Relaxed surfaces of Ga3BO6 (Pnma)

Miller indices refer to the conventional cell with roughly a = 9.9 Å, b = 8.4 Å, c = 4.4 Å. A slab's termination, or an adsorbate's site, needn't be the most stable one. Unless it was free, the lattice is the bulk crystal's, which may come from another functional.

A (011) slab (12 B, 36 Ga and 72 O atoms), relaxed in r2SCAN:
120
Lattice="9.505 0 0 0 9.8846 0 0 0 25.4963" pbc="T T F"
O 9.161 5.423 7.091
O 4.408 9.404 7.091
O 5.141 2.048 7.449
O 0.388 2.894 7.449
O 5.387 7.271 7.463
O 0.634 7.556 7.463
Ga 5.956 0.43 7.703
Ga 1.204 4.512 7.703
B 9.152 6.697 7.69
B 4.399 8.13 7.69
O 1.89 0.443 7.958
O 6.642 4.5 7.958
O 2.649 5.384 7.975
O 7.401 9.443 7.975
Ga 3.564 1.077 8.118
Ga 8.317 3.866 8.118
Ga 0.408 1.399 8.69
Ga 5.16 3.543 8.69
Ga 6.234 6.246 8.732
O 8.186 6.892 8.722
O 3.433 7.935 8.722
Ga 1.481 8.581 8.732
O 8.096 2.175 9.008
O 3.344 2.767 9.008
O 4.742 0.39 9.516
O 9.494 4.552 9.516
O 4.803 5.223 9.46
O 0.051 9.604 9.46
Ga 3.062 5.783 9.709
Ga 7.814 9.044 9.709
O 1.308 7.108 10.201
O 6.06 7.719 10.201
O 1.35 2.113 10.287
B 7.449 2.119 10.252
B 2.697 2.823 10.252
O 6.102 2.829 10.287
Ga 9.072 6.204 10.442
Ga 4.32 8.623 10.442
O 7.182 0.768 10.75
O 2.429 4.174 10.75
O 7.139 5.681 10.852
O 2.387 9.146 10.852
Ga 5.206 1.286 11.212
Ga 0.454 3.656 11.212
O 3.401 7.039 11.275
B 6.78 7.036 11.316
B 2.027 7.791 11.316
O 8.153 7.788 11.275
O 3.428 2.104 11.397
O 8.18 2.838 11.397
Ga 1.814 0.815 11.866
Ga 6.566 4.127 11.866
O 0.13 5.303 12.001
O 4.883 9.524 12.001
O 0.048 0.37 12.163
O 4.801 4.572 12.163
Ga 7.959 1.28 12.648
Ga 3.207 3.663 12.648
O 6.136 7.063 12.615
O 1.383 7.764 12.615
Ga 4.251 6.222 12.849
Ga 9.004 8.605 12.849
O 6.075 2.12 12.881
O 1.322 2.822 12.881
O 2.658 5.313 13.334
O 7.41 9.514 13.334
O 2.576 0.36 13.495
O 7.328 4.582 13.495
Ga 0.892 5.758 13.631
Ga 5.645 9.069 13.631
O 8.783 7.047 14.1
O 4.03 7.78 14.1
B 5.431 2.094 14.181
O 8.81 2.097 14.222
B 0.678 2.848 14.181
O 4.057 2.845 14.222
Ga 7.005 6.228 14.285
Ga 2.252 8.599 14.285
O 5.071 0.739 14.645
O 0.319 4.203 14.645
O 5.029 5.71 14.746
O 0.277 9.117 14.746
Ga 3.138 1.262 15.054
Ga 7.891 3.681 15.054
O 1.356 7.055 15.209
B 4.761 7.061 15.244
B 0.009 7.766 15.244
O 6.108 7.772 15.209
O 1.398 2.166 15.296
O 6.15 2.776 15.296
Ga 9.149 0.84 15.787
Ga 4.396 4.102 15.787
O 7.407 0.28 16.036
O 2.655 4.662 16.036
O 7.469 5.332 15.98
O 2.717 9.495 15.98
O 4.115 7.118 16.489
O 8.867 7.709 16.489
Ga 5.977 1.303 16.764
O 4.025 1.949 16.774
O 8.778 2.993 16.774
Ga 1.224 3.639 16.764
Ga 2.298 6.341 16.806
Ga 7.05 8.486 16.806
Ga 8.646 6.019 17.378
Ga 3.894 8.808 17.378
O 0.057 0.442 17.522
O 4.81 4.5 17.522
O 0.816 5.385 17.538
O 5.568 9.442 17.538
B 3.059 1.755 17.806
B 7.811 3.188 17.806
Ga 6.254 5.372 17.793
Ga 1.502 9.455 17.793
O 6.824 2.328 18.033
O 2.071 2.614 18.033
O 7.07 6.99 18.048
O 2.318 7.837 18.048
O 3.05 0.481 18.406
O 7.803 4.461 18.406

A (211) slab (16 B, 48 Ga and 96 O atoms), relaxed in r2SCAN:
160
Lattice="9.505 0 0 4.0937 12.6004 0 0 0 26.4971" pbc="T T F"
O 2.633 7.988 7.042
O 7.827 7.924 7.371
O 11.151 5.741 7.537
O 8.805 3.955 7.607
Ga 12.447 9.712 7.632
O 3.805 11.583 7.582
O 10.656 10.195 7.787
B 11.575 7.093 7.942
O 5.686 6.651 7.966
Ga 9.208 8.933 7.995
Ga 5.737 11.924 7.956
O 3.216 0.595 8.056
O 6.585 10.423 8.089
O 4.092 4.127 8.178
Ga 9.39 5.545 8.22
Ga 3.322 2.438 8.324
B 7.009 7.268 8.306
O 8.22 1.134 8.475
Ga 9.364 2.669 8.716
O 1.707 3.111 8.706
Ga 5.774 4.879 8.67
O 10.3 7.565 8.668
B 12.958 12.42 8.797
O 7.728 6.099 8.958
O 4.055 9.285 9.014
O 9.547 12.585 8.95
Ga 2.504 4.861 9.109
O 2.935 6.738 9.242
O 0.727 0.249 9.282
B 4.084 0.374 9.33
Ga 6.508 1.497 9.251
O 6.621 3.364 9.333
Ga 4.657 7.547 9.487
O 8.819 9.881 9.519
Ga 10.358 10.952 9.529
O 6.592 8.097 9.599
O 4.301 1.797 9.802
Ga 7.003 9.99 9.822
O 12.208 11.652 9.798
O 10.199 5.288 10.08
O 7.514 12.165 10.321
O 5.443 5.705 10.412
Ga 10.693 7.431 10.546
O 9.146 3.13 10.589
O 11.223 9.318 10.746
Ga 3.67 9.883 10.737
Ga 7.37 6.651 10.802
Ga 1.544 0.104 11.034
O 6.931 1.422 11.031
O 3.383 4.41 10.966
B 9.504 4.503 11.05
O 8.944 7.63 11.117
O 5.446 10.674 11.058
Ga 7.223 3.253 11.261
O 4.283 8.19 11.283
O 2.047 1.874 11.406
B 4.716 4.976 11.402
O 8.146 5.008 11.542
O 10.208 11.301 11.546
Ga 3.803 2.422 11.614
O 9.441 0.554 11.934
O 5.455 3.729 11.893
Ga 11.784 12.59 11.933
O 7.512 10.043 11.99
B 10.923 10.039 11.991
O 11.452 6.811 12.096
Ga 8.413 11.808 12.182
Ga 9.969 2.3 12.361
O 10.226 4.296 12.359
O 6.757 7.407 12.404
B 6.156 10.538 12.403
O 12.291 10.616 12.385
O 4.611 1.024 12.507
Ga 2.48 5.099 12.681
O 4.442 5.711 12.652
Ga 8.342 8.421 12.669
O 6.404 11.952 12.796
Ga 4.985 7.61 12.877
O 10.266 9.27 13.026
O 8.131 2.857 13.112
O 5.468 9.743 13.385
O 3.333 3.33 13.471
Ga 8.613 4.99 13.62
O 7.195 0.649 13.701
Ga 5.257 4.179 13.828
O 9.156 6.889 13.845
Ga 11.119 7.502 13.816
O 8.988 11.577 13.99
O 1.308 1.985 14.112
B 7.442 2.063 14.094
O 6.842 5.193 14.093
O 3.373 8.304 14.138
Ga 3.629 10.3 14.136
Ga 5.185 0.793 14.315
O 2.147 5.789 14.401
B 2.676 2.561 14.506
O 6.087 2.557 14.507
Ga 1.814 0.01 14.564
O 8.143 8.872 14.604
O 4.158 12.046 14.563
Ga 9.796 10.178 14.883
O 3.391 1.299 14.951
O 5.453 7.592 14.955
B 8.883 7.624 15.096
O 11.552 10.726 15.091
O 9.315 4.41 15.214
Ga 6.376 9.348 15.236
O 8.153 1.926 15.439
O 4.655 4.971 15.38
B 4.095 8.097 15.447
O 10.216 8.191 15.531
O 6.667 11.179 15.466
Ga 12.055 12.497 15.463
Ga 6.229 5.949 15.695
Ga 9.928 2.718 15.76
O 2.376 3.283 15.751
O 4.453 9.47 15.908
Ga 2.906 5.17 15.951
O 8.156 6.896 16.085
O 6.085 0.435 16.177
O 3.4 7.312 16.417
O 1.391 0.949 16.699
Ga 6.596 2.61 16.675
O 9.298 10.804 16.695
O 7.007 4.503 16.898
Ga 3.24 1.649 16.969
O 4.78 2.719 16.978
Ga 8.942 5.054 17.01
O 6.978 9.236 17.164
Ga 7.09 11.103 17.246
B 9.514 12.226 17.167
O 12.872 12.351 17.215
O 10.663 5.862 17.255
Ga 11.095 7.74 17.388
O 4.052 0.015 17.547
O 9.544 3.315 17.483
O 5.871 6.502 17.539
B 0.64 0.181 17.7
O 3.299 5.036 17.829
Ga 7.825 7.721 17.827
O 11.891 9.49 17.791
Ga 4.234 9.931 17.781
O 5.378 11.467 18.022
B 6.59 5.332 18.191
Ga 10.277 10.163 18.173
Ga 4.209 7.055 18.277
O 9.507 8.474 18.319
O 7.014 2.177 18.408
O 10.382 12.005 18.441
Ga 7.862 0.676 18.541
Ga 4.391 3.668 18.502
O 7.912 5.949 18.531
B 2.024 5.507 18.555
O 2.942 2.405 18.71
O 9.794 1.017 18.915
Ga 1.152 2.888 18.865
O 4.793 8.645 18.89
O 2.448 6.86 18.96
O 5.772 4.677 19.126
O 10.966 4.612 19.455

A (110) slab (8 B, 24 Ga and 48 O atoms), relaxed in r2SCAN:
80
Lattice="4.4108 0 0 0 12.9845 0 0 0 26.3459" pbc="T T F"
O 3.121 2.047 6.92
O 0.938 7.628 7.028
O 1.059 10.962 7.047
B 4.186 10.944 7.328
O 3.42 12.093 7.558
Ga 1.912 6.364 7.694
O 3.451 9.793 7.67
O 1.231 4.698 7.867
Ga 3.917 0.815 7.954
Ga 2.175 3.095 8.027
Ga 0.109 8.473 8.412
Ga 2.075 10.947 8.601
O 1.029 1.711 8.794
O 3.368 6.699 8.786
O 3.439 3.633 9.247
O 1.203 9.454 9.495
O 1.106 12.438 9.52
Ga 0.173 5.079 9.59
B 1.679 0.739 9.813
O 3.12 0.878 9.762
O 1.24 6.687 10.011
B 2.651 6.791 10.207
O 3.193 10.894 10.199
Ga 4.257 2.461 10.468
O 1.089 3.887 10.692
O 3.2 8.012 10.769
O 3.27 5.703 11.005
Ga 4.252 12.182 10.97
O 1.076 1.126 11.131
Ga 2.209 9.611 11.098
Ga 0.028 7.136 11.949
O 0.982 10.99 12.046
O 3.315 2.797 12.092
Ga 2.091 4.466 12.139
O 3.207 12.816 12.38
O 1.049 8.685 12.473
Ga 2.086 1.336 12.79
O 1.037 5.824 12.812
B 0.381 9.968 12.92
O 3.362 9.963 12.964
O 1.049 3.021 13.382
B 4.03 3.016 13.426
O 3.374 7.16 13.534
Ga 2.324 11.649 13.556
O 3.362 4.299 13.873
O 1.204 0.168 13.966
Ga 2.319 8.519 14.207
O 3.429 1.995 14.3
O 1.096 10.188 14.254
Ga 4.383 5.848 14.397
Ga 2.202 3.373 15.248
O 3.335 11.859 15.215
O 1.141 7.281 15.341
Ga 0.159 0.802 15.376
O 1.211 4.972 15.577
O 3.321 9.098 15.653
Ga 0.154 10.524 15.878
O 1.217 2.09 16.147
B 1.76 6.193 16.139
O 3.171 6.297 16.335
B 2.732 12.246 16.533
O 1.29 12.106 16.584
O 3.305 0.547 16.825
Ga 4.238 7.906 16.756
O 3.208 3.53 16.851
O 0.971 9.352 17.098
O 1.043 6.285 17.56
O 3.381 11.273 17.551
Ga 2.336 2.037 17.745
Ga 4.302 4.512 17.934
Ga 2.236 9.89 18.319
Ga 0.494 12.169 18.392
O 3.18 8.286 18.479
O 0.96 3.191 18.676
Ga 2.499 6.621 18.652
O 0.99 0.892 18.788
B 0.225 2.04 19.018
O 3.352 2.022 19.299
O 3.473 5.356 19.318
O 1.289 10.938 19.426

A (201) slab (16 B, 48 Ga and 96 O atoms), relaxed in r2SCAN:
160
Lattice="8.4196 0 0 0 13.2487 0 0 0 26.047" pbc="T T F"
O 2.105 10.062 6.21
Ga 2.105 11.845 6.448
O 0.433 12.358 6.357
O 3.777 12.358 6.357
O 6.315 1.35 6.718
B 2.105 8.88 6.771
Ga 4.802 0.366 7.098
Ga 7.828 0.366 7.098
O 0.879 1.716 7.101
O 3.331 1.716 7.101
O 0.963 8.135 7.139
O 3.246 8.135 7.139
O 6.315 8.419 7.288
O 0.657 5.298 7.365
O 3.553 5.298 7.365
Ga 2.105 6.472 7.443
Ga 0.551 3.474 7.503
Ga 3.659 3.474 7.503
O 6.315 5.952 7.764
O 6.315 12.143 7.789
Ga 6.315 10.187 7.861
B 2.105 1.617 7.979
B 6.315 7.348 8.141
O 2.105 3.123 8.557
O 5.028 3.526 8.632
O 7.601 3.526 8.632
O 4.691 10.154 8.707
O 7.939 10.154 8.707
Ga 0.428 8.54 8.94
Ga 3.782 8.54 8.94
O 2.105 0.681 9.006
Ga 4.873 5.383 8.957
Ga 7.757 5.383 8.957
O 5.139 0.562 9.079
O 7.491 0.562 9.079
B 6.315 12.805 9.115
Ga 6.315 2.272 9.156
O 2.105 7.148 9.227
O 5.133 7.32 9.235
O 7.497 7.32 9.235
O 6.315 11.915 10.239
O 0.909 5.262 10.267
O 3.301 5.262 10.267
B 2.105 6.2 10.294
Ga 0.573 0.544 10.414
Ga 3.637 0.544 10.414
O 6.315 5.258 10.428
Ga 2.105 3.476 10.529
Ga 4.671 10.652 10.537
Ga 7.959 10.652 10.537
O 0.895 11.917 10.483
O 3.314 11.917 10.483
O 0.729 9.155 10.669
O 3.481 9.155 10.669
O 0.636 2.404 10.8
O 3.574 2.404 10.8
Ga 6.315 7.422 10.94
O 6.315 2.849 11.002
O 6.315 9.366 11.123
B 2.105 11.957 11.314
B 6.315 4.263 11.46
O 2.105 6.811 11.627
O 2.105 0.155 11.783
O 4.902 0.522 11.866
O 7.727 0.522 11.866
Ga 2.105 8.821 11.858
O 4.875 7.082 12.04
O 7.754 7.082 12.04
Ga 0.516 5.618 12.229
Ga 3.694 5.618 12.229
Ga 4.76 2.318 12.295
Ga 7.869 2.318 12.295
O 5.141 4.324 12.425
O 7.489 4.324 12.425
O 2.105 10.959 12.399
Ga 6.315 12.703 12.381
O 2.105 4.227 12.457
B 6.315 9.966 12.479
O 5.141 10.911 12.464
O 7.488 10.911 12.464
O 0.931 2.337 13.583
O 3.279 2.337 13.583
O 6.315 2.29 13.648
B 2.105 3.283 13.568
O 0.931 8.924 13.622
O 3.279 8.924 13.622
O 6.315 9.022 13.59
Ga 2.105 0.545 13.666
Ga 4.726 7.631 13.818
Ga 7.904 7.631 13.818
Ga 0.551 10.931 13.752
Ga 3.659 10.931 13.752
O 0.665 6.167 14.007
O 3.545 6.167 14.007
Ga 6.315 4.428 14.189
O 0.692 12.727 14.181
O 3.518 12.727 14.181
O 6.315 13.094 14.264
O 6.315 6.438 14.42
B 2.105 8.986 14.587
B 6.315 1.292 14.733
O 2.105 3.883 14.924
O 2.105 10.399 15.045
Ga 2.105 5.827 15.107
O 4.846 10.844 15.247
O 7.783 10.844 15.247
O 4.939 4.094 15.378
O 7.69 4.094 15.378
Ga 0.461 2.596 15.51
Ga 3.749 2.596 15.51
Ga 6.315 9.773 15.518
O 5.105 1.332 15.564
O 7.524 1.332 15.564
O 2.105 7.991 15.619
Ga 4.783 12.705 15.633
Ga 7.847 12.705 15.633
O 2.105 1.333 15.808
B 6.315 7.049 15.753
O 5.119 7.987 15.78
O 7.511 7.987 15.78
O 0.923 5.929 16.812
O 3.287 5.929 16.812
O 6.315 6.1 16.82
B 2.105 0.443 16.932
Ga 2.105 10.976 16.891
O 6.315 12.568 17.041
O 0.929 12.686 16.968
O 3.281 12.686 16.968
Ga 4.638 4.709 17.107
Ga 7.991 4.709 17.107
Ga 0.663 7.865 17.09
Ga 3.547 7.865 17.09
O 0.481 3.095 17.34
O 3.729 3.095 17.34
O 0.818 9.723 17.415
O 3.391 9.723 17.415
O 6.315 10.126 17.49
B 2.105 5.901 17.906
B 6.315 11.632 18.068
Ga 2.105 3.062 18.186
O 2.105 1.106 18.258
O 2.105 7.297 18.283
Ga 4.761 9.775 18.544
Ga 7.869 9.775 18.544
Ga 6.315 6.777 18.604
O 4.867 7.951 18.682
O 7.763 7.951 18.682
O 2.105 4.829 18.759
O 5.173 5.114 18.908
O 7.456 5.114 18.908
O 5.089 11.533 18.946
O 7.54 11.533 18.946
Ga 0.592 12.883 18.949
Ga 3.618 12.883 18.949
B 6.315 4.369 19.276
O 2.105 11.899 19.329
Ga 6.315 1.403 19.599
O 4.643 0.891 19.69
O 7.987 0.891 19.69
O 6.315 3.186 19.837
